Relaxed structures: P63/mmc VP(10-10) on P4/nmm Ba2OTe(001)

5 cells of VP(10-10) on 4 of Ba2OTe(001), with [1-21-3] along [110]; the film is strained by +2.9% and +1.6% in the plane and −2.2% along its normal. The learned potential PET-MAD placed the film on the substrate, for up to three pairs of terminations. DFT then relaxed up to 6 Å on each side of the interface, with the rest of the substrate held and the rest of the film rigid, and the same atoms of each slab alone.

The interface (32 Ba, 16 O, 50 P, 16 Te and 50 V atoms), relaxed in r2SCAN+rVV10:
164
Lattice="5.0417 5.0417 0 -10.0835 10.0835 0 0 0 44.8" pbc="T T F"
Ba 0.003 2.524 6.507
Ba -5.038 7.565 6.507
Ba 0.003 7.565 6.507
Ba -5.038 12.607 6.507
Te -2.519 5.045 6.829
Te 2.523 5.045 6.829
Te -7.561 10.087 6.829
Te -2.519 10.087 6.829
O 0.005 2.526 8.887
O -5.037 7.567 8.887
O 0.005 7.567 8.887
O -5.037 12.609 8.887
Ba 2.514 2.521 9.788
Ba -0.006 5.042 9.793
Ba 5.036 5.042 9.793
Ba -2.528 7.563 9.788
Ba 2.514 7.563 9.788
Ba -5.048 10.083 9.793
Ba -0.006 10.083 9.793
Ba -2.528 12.605 9.788
O -2.521 5.042 10.669
O 2.521 5.042 10.669
O -7.563 10.084 10.669
O -2.521 10.084 10.669
Te 0 2.521 12.754
Te -5.042 7.563 12.754
Te 0 7.563 12.754
Te -5.042 12.604 12.754
Ba -2.521 5.042 13.108
Ba 2.521 5.042 13.108
Ba -7.563 10.084 13.108
Ba -2.521 10.084 13.108
Ba 0 2.521 16.422
Ba -5.042 7.563 16.422
Ba 0 7.563 16.422
Ba -5.042 12.604 16.422
Te -2.521 5.042 16.776
Te 2.521 5.042 16.776
Te -7.563 10.084 16.776
Te -2.521 10.084 16.776
O 0 2.521 18.861
O -5.042 7.563 18.861
O 0 7.563 18.861
O -5.042 12.604 18.861
Ba -5.044 10.087 19.743
Ba -7.566 12.595 19.745
Ba -2.523 12.602 19.737
Ba -5.048 15.115 19.745
Ba -2.507 2.516 19.771
Ba -0.017 5.025 19.768
Ba -5.027 5.055 19.767
Ba -2.535 7.559 19.77
O 2.47 5.051 20.635
O -7.567 10.073 20.582
O -2.476 10.062 20.628
O -2.523 5.034 20.744
Te -0.056 2.495 22.692
Te -4.985 7.569 22.698
Te -5.054 12.596 22.673
Te -0.003 7.554 22.875
Ba 2.584 4.982 23.049
Ba -7.566 10.064 23.032
Ba -2.594 10.138 23.04
Ba -2.519 5.035 23.156
P -0.044 7.486 25.86
P 0.961 4.496 25.956
P -7.112 8.493 25.957
P -1.044 10.482 25.965
P -8.099 11.526 25.964
V 0.023 2.491 26.896
V 2.9 3.419 26.916
V -4.168 4.419 26.907
V -0.957 5.518 26.904
V 1.892 6.464 26.909
V -5.15 7.445 26.895
V -1.977 8.508 26.908
V -9.036 9.529 26.938
V -6.175 10.488 26.942
V -2.985 11.56 26.921
P -2.062 3.474 27.579
P 3.989 5.48 27.571
P -3.064 6.46 27.578
P -4.074 9.497 27.573
P -5.084 12.53 27.594
P 1.465 2.955 28.632
P 0.462 5.985 28.638
P -6.591 6.981 28.633
P -0.548 8.99 28.637
P -7.606 10.009 28.653
V 0.437 0.927 29.46
V -0.568 3.953 29.458
V 2.496 4.986 29.464
V -4.558 5.981 29.457
V -1.575 6.973 29.467
V 1.49 8.002 29.466
V -5.564 9.007 29.461
V -2.581 9.991 29.464
V -6.578 12.038 29.468
V -3.591 13.021 29.468
P -1.557 1.947 30.323
P -2.563 4.967 30.323
P -3.569 7.987 30.323
P -4.577 11.014 30.324
P -5.591 14.046 30.323
P 0.966 4.462 31.236
P -0.043 7.487 31.236
P -7.101 8.496 31.236
P -1.051 10.512 31.236
P -8.11 11.521 31.236
V -0.042 2.447 32.105
V 2.983 3.455 32.105
V -4.076 4.464 32.105
V -1.051 5.472 32.105
V 1.974 6.48 32.105
V -5.084 7.489 32.105
V -2.059 8.497 32.105
V -9.117 9.505 32.105
V -6.092 10.514 32.105
V -3.067 11.522 32.105
P -2.06 3.454 32.974
P 3.99 5.471 32.974
P -3.068 6.479 32.974
P -4.077 9.504 32.974
P -5.085 12.529 32.974
P 1.471 2.95 33.883
P 0.462 5.975 33.883
P -6.596 6.983 33.883
P -0.546 9 33.883
P -7.604 10.008 33.883
V 0.492 0.943 34.742
V -0.517 3.969 34.742
V 2.45 4.957 34.739
V -4.609 5.965 34.739
V -1.525 6.994 34.742
V 1.441 7.982 34.739
V -5.617 8.99 34.739
V -2.534 10.019 34.742
V -6.625 12.015 34.739
V -3.542 13.044 34.742
P -1.554 1.94 35.522
P -2.563 4.965 35.522
P -3.571 7.991 35.522
P -4.579 11.016 35.522
P -5.588 14.041 35.522
P 0.968 4.463 36.667
P -0.041 7.488 36.667
P -7.099 8.497 36.667
P -1.049 10.514 36.667
P -8.107 11.522 36.667
V -0.163 2.405 37.264
V 3.107 3.494 37.266
V -3.951 4.502 37.266
V -1.171 5.43 37.264
V 2.099 6.519 37.266
V -4.96 7.527 37.266
V -2.179 8.455 37.264
V -9.238 9.464 37.264
V -5.968 10.552 37.266
V -3.188 11.48 37.264
P -2.057 3.456 38.288
P 3.993 5.472 38.288
P -3.066 6.481 38.288
P -4.074 9.506 38.288
P -5.082 12.531 38.288

The strained slab of P63/mmc VP(10-10) alone (50 P and 50 V atoms), relaxed in r2SCAN+rVV10:
100
Lattice="5.0417 5.0417 0 -10.0835 10.0835 0 0 0 25.6" pbc="T T F"
P 0.965 4.462 6.647
P -0.044 7.487 6.647
P -7.102 8.495 6.647
P -1.052 10.512 6.647
P -8.11 11.521 6.647
V 0.043 2.48 7.601
V 2.895 3.419 7.601
V -4.163 4.427 7.601
V -0.965 5.505 7.601
V 1.887 6.444 7.601
V -5.172 7.452 7.6
V -1.973 8.53 7.601
V -9.032 9.539 7.601
V -6.18 10.477 7.601
V -2.982 11.555 7.601
P -2.06 3.454 8.282
P 3.99 5.47 8.282
P -3.069 6.479 8.282
P -4.077 9.504 8.282
P -5.085 12.529 8.282
P 1.469 2.95 9.331
P 0.461 5.975 9.331
P -6.598 6.983 9.331
P -0.548 9 9.331
P -7.606 10.008 9.331
V 0.439 0.923 10.159
V -0.569 3.948 10.159
V 2.498 4.977 10.159
V -4.56 5.985 10.159
V -1.577 6.973 10.159
V 1.49 8.002 10.16
V -5.568 9.01 10.159
V -2.586 9.998 10.159
V -6.577 12.035 10.16
V -3.594 13.023 10.159
P -1.556 1.941 11.02
P -2.564 4.966 11.02
P -3.573 7.992 11.02
P -4.581 11.017 11.02
P -5.589 14.042 11.02
P 0.965 4.462 11.933
P -0.044 7.487 11.933
P -7.102 8.495 11.933
P -1.052 10.512 11.933
P -8.111 11.52 11.933
V -0.043 2.446 12.802
V 2.982 3.455 12.801
V -4.077 4.463 12.801
V -1.052 5.471 12.802
V 1.973 6.48 12.801
V -5.085 7.488 12.801
V -2.06 8.496 12.802
V -9.118 9.504 12.802
V -6.093 10.513 12.801
V -3.068 11.521 12.802
P -2.061 3.453 13.671
P 3.989 5.47 13.671
P -3.069 6.478 13.671
P -4.078 9.504 13.671
P -5.086 12.528 13.671
P 1.47 2.949 14.58
P 0.461 5.974 14.58
P -6.597 6.983 14.58
P -0.547 8.999 14.58
P -7.606 10.008 14.58
V 0.49 0.943 15.438
V -0.518 3.968 15.438
V 2.449 4.956 15.436
V -4.61 5.965 15.436
V -1.526 6.993 15.438
V 1.44 7.981 15.436
V -5.618 8.989 15.436
V -2.535 10.018 15.438
V -6.626 12.015 15.436
V -3.543 13.043 15.438
P -1.555 1.94 16.219
P -2.564 4.965 16.219
P -3.572 7.99 16.219
P -4.58 11.015 16.219
P -5.589 14.04 16.219
P 0.967 4.463 17.364
P -0.042 7.488 17.364
P -7.1 8.496 17.364
P -1.05 10.513 17.364
P -8.109 11.521 17.364
V -0.164 2.405 17.961
V 3.106 3.493 17.963
V -3.953 4.502 17.963
V -1.172 5.43 17.961
V 2.098 6.518 17.963
V -4.961 7.527 17.963
V -2.18 8.455 17.961
V -9.239 9.463 17.961
V -5.969 10.552 17.963
V -3.189 11.48 17.961
P -2.058 3.455 18.985
P 3.992 5.472 18.985
P -3.067 6.48 18.985
P -4.075 9.505 18.985
P -5.083 12.53 18.985
